Relaxed surfaces of Ba2MgMoO6 (Fm-3m)

Miller indices refer to the conventional cell with roughly a = 8.1 Å. A slab's termination, or an adsorbate's site, needn't be the most stable one. Unless it was free, the lattice is the bulk crystal's, which may come from another functional.

A (110) slab (8 Ba, 4 Mg, 4 Mo and 24 O atoms), relaxed in r2SCAN+rVV10:
40
Lattice="5.705 0 0 0 8.0681 0 0 0 27.0811" pbc="T T F"
O 1.453 0 7.994
O 4.252 0 7.994
Mo 2.852 0 9.07
O 2.852 2.012 9.232
O 2.852 6.056 9.232
Ba 0 1.856 9.323
Ba 0 6.212 9.323
Mg 2.852 4.034 9.545
O 1.481 0 10.665
O 4.224 0 10.665
O 1.304 4.034 10.677
O 4.401 4.034 10.677
Mg 0 0 12.119
Ba 2.852 1.936 12.065
O 0 2.115 12.125
Mo 0 4.034 12.132
O 0 5.953 12.125
Ba 2.852 6.132 12.065
O 1.381 4.034 13.42
O 4.324 4.034 13.42
O 1.471 0 13.661
O 4.234 0 13.661
Mo 2.852 0 14.949
O 2.852 1.919 14.956
Ba 0 2.098 15.016
Mg 2.852 4.034 14.962
Ba 0 5.97 15.016
O 2.852 6.149 14.956
O 1.549 0 16.404
O 4.156 0 16.404
O 1.372 4.034 16.416
O 4.333 4.034 16.416
Mg 0 0 17.537
O 0 2.022 17.849
Ba 2.852 2.178 17.758
Ba 2.852 5.89 17.758
O 0 6.046 17.849
Mo 0 4.034 18.011
O 1.399 4.034 19.087
O 4.306 4.034 19.087

A (100) slab (6 Ba, 3 Mg, 3 Mo and 18 O atoms), relaxed in r2SCAN+rVV10 with the first 10 atoms held:
30
Lattice="5.705 0 0 0 5.705 0 0 0 25.9762" pbc="T T F"
O 2.852 2.852 11.934
Ba 2.852 0 12.025
Ba 0 2.852 12.025
O 0 0 12.116
Mo 0 0 14.042
O 1.362 1.362 14.042
O 4.343 1.362 14.042
Mg 2.852 2.852 14.042
O 1.362 4.343 14.042
O 4.343 4.343 14.042
O 0 0 7.869
Ba 2.852 0 8.054
Ba 0 2.852 8.054
O 2.852 2.852 8.068
Mg 0 0 9.904
O 1.494 1.494 9.997
O 4.211 1.494 9.997
Mo 2.852 2.852 9.998
O 1.494 4.211 9.997
O 4.211 4.211 9.997
O 0 0 15.991
Ba 2.852 0 16.124
Ba 0 2.852 16.124
O 2.852 2.852 16.081
Mo 2.852 2.852 17.907
Mg 0 0 18.071
O 1.526 1.526 18.087
O 4.179 1.526 18.087
O 1.526 4.179 18.087
O 4.179 4.179 18.087

A (210) slab (12 Ba, 6 Mg, 6 Mo and 36 O atoms), relaxed in r2SCAN+rVV10 with the first 30 atoms held:
60
Lattice="8.0681 0 0 -4.034 9.0204 0 0 0 27.4042" pbc="T T F"
O 0 0.943 11.345
O -2.108 5.412 11.427
Mg 0 5.412 11.427
O 2.108 5.412 11.427
Mo 4.034 5.412 11.427
O 4.034 0.861 11.508
Ba 2.017 2.706 12.329
Ba 6.051 2.706 12.329
O 4.034 7.135 12.288
O 0 7.298 12.369
O 4.034 4.551 13.149
Mg 0 0 13.231
O 2.108 0 13.231
Mo 4.034 0 13.231
O 5.96 0 13.231
O 0 4.469 13.312
O 4.034 1.723 14.092
Ba -2.017 6.314 14.133
Ba 2.017 6.314 14.133
O 0 1.886 14.174
Mo 0 3.608 15.035
O 1.926 3.608 15.035
Mg 4.034 3.608 15.035
O 6.142 3.608 15.035
O 0 8.159 14.953
O 4.034 8.078 15.116
Ba 2.017 0.902 15.937
Ba 6.051 0.902 15.937
O 0 5.331 15.896
O 4.034 5.494 15.978
O 0 2.849 8.043
O 0 0.098 8.824
Ba -1.835 4.572 8.903
Ba 1.835 4.572 8.903
Mo 0 1.742 9.488
O 0 6.284 9.526
O 2.026 1.808 9.577
O 6.042 1.808 9.577
O 4.034 6.183 9.706
Mg 4.034 1.896 9.874
O 4.034 3.697 10.512
Ba -2.056 8.092 10.483
Ba 2.056 8.092 10.483
O 0 3.527 10.567
Mg 0 7.29 16.707
O 0 2.826 16.808
O -2.074 7.174 16.816
O 2.074 7.174 16.816
Mo 4.034 7.245 16.956
O 4.034 2.821 17.051
Ba 2.125 4.543 17.637
Ba 5.943 4.543 17.637
O 4.034 8.967 17.639
O 0 8.993 17.843
Mg 0 1.673 18.439
O 4.034 6.229 18.45
Mo 4.034 1.582 18.647
O 2.108 1.975 18.558
O 5.96 1.975 18.558
O 4.034 1.578 20.346

A (111) slab (12 Ba, 6 Mg, 6 Mo and 36 O atoms), relaxed in r2SCAN+rVV10:
60
Lattice="5.705 0 0 0 9.8813 0 0 0 29.7743" pbc="T T F"
Mg 0 9.88 8.381
O 1.503 0.885 8.987
O 4.202 0.885 8.987
O 0 8.154 9.03
Ba 0 3.401 9.107
O 2.852 3.204 9.155
O 1.35 5.818 9.193
O 4.355 5.818 9.193
Ba 2.852 8.112 9.218
Mo 2.852 1.703 10.153
Mo 0 6.531 10.173
O 2.852 0.061 11.267
O 1.465 2.407 11.286
O 4.24 2.407 11.286
O 1.362 7.417 11.346
O 4.343 7.417 11.346
O 0 4.99 11.354
Ba 2.852 4.962 11.372
Ba 0 9.85 11.489
Mg 2.852 8.237 12.547
Mg 0 3.293 12.567
Ba 2.852 1.652 13.702
Ba 0 6.582 13.689
O 0 1.571 13.77
O 1.494 4.147 13.771
O 4.211 4.147 13.771
O 2.852 6.513 13.78
O 1.365 9.102 13.781
O 4.34 9.102 13.781
Mo 0 0 14.887
Mo 2.852 4.941 14.887
O 1.365 0.78 15.993
O 4.34 0.78 15.993
O 2.852 3.369 15.994
O 1.494 5.734 16.003
O 4.211 5.734 16.003
O 0 8.31 16.004
Ba 0 3.3 16.086
Ba 2.852 8.23 16.073
Mg 2.852 1.644 17.228
Mg 0 6.589 17.208
Ba 0 0.032 18.285
O 1.362 2.464 18.428
O 4.343 2.464 18.428
O 0 4.892 18.421
Ba 2.852 4.919 18.403
O 1.465 7.474 18.489
O 4.24 7.474 18.489
O 2.852 9.82 18.507
Mo 0 3.35 19.601
Mo 2.852 8.178 19.621
Ba 2.852 1.769 20.556
O 1.35 4.063 20.582
O 4.355 4.063 20.582
O 2.852 6.678 20.619
O 0 1.727 20.744
Ba 0 6.48 20.668
O 1.503 8.997 20.788
O 4.202 8.997 20.788
Mg 0 0.001 21.393

A (110) slab (12 Ba, 6 Mg, 6 Mo and 36 O atoms), relaxed in r2SCAN+rVV10 with the first 24 atoms held:
60
Lattice="5.705 0 0 0 8.0681 0 0 0 32.7861" pbc="T T F"
O 1.362 4.034 13.476
O 4.343 4.034 13.476
O 1.491 0 13.605
O 4.214 0 13.605
Mo 2.852 0 14.967
O 2.852 1.926 14.967
Ba 0 2.017 14.967
Mg 2.852 4.034 14.967
Ba 0 6.051 14.967
O 2.852 6.142 14.967
O 1.491 0 16.329
O 4.214 0 16.329
O 1.362 4.034 16.457
O 4.343 4.034 16.457
Mg 0 0 17.819
Ba 2.852 2.017 17.819
O 0 2.108 17.819
Mo 0 4.034 17.819
O 0 5.96 17.819
Ba 2.852 6.051 17.819
O 1.362 4.034 19.181
O 4.343 4.034 19.181
O 1.491 0 19.31
O 4.214 0 19.31
O 1.453 0 7.98
O 4.252 0 7.98
Mo 2.852 0 9.057
O 2.852 2.016 9.226
O 2.852 6.052 9.226
Ba 0 1.858 9.319
Ba 0 6.21 9.319
Mg 2.852 4.034 9.564
O 1.475 0 10.642
O 4.23 0 10.642
O 1.312 4.034 10.713
O 4.393 4.034 10.713
Mg 0 0 12.099
Ba 2.852 1.923 12.07
O 0 2.117 12.129
O 0 5.951 12.129
Ba 2.852 6.145 12.07
Mo 0 4.034 12.156
Mo 2.852 0 20.63
O 2.852 1.917 20.657
Ba 0 2.111 20.716
Mg 2.852 4.034 20.687
Ba 0 5.957 20.716
O 2.852 6.151 20.657
O 1.54 0 22.073
O 4.165 0 22.073
O 1.377 4.034 22.144
O 4.328 4.034 22.144
Mg 0 0 23.222
Ba 2.852 2.176 23.467
Ba 2.852 5.892 23.467
O 0 2.018 23.56
O 0 6.05 23.56
Mo 0 4.034 23.729
O 1.399 4.034 24.806
O 4.306 4.034 24.806
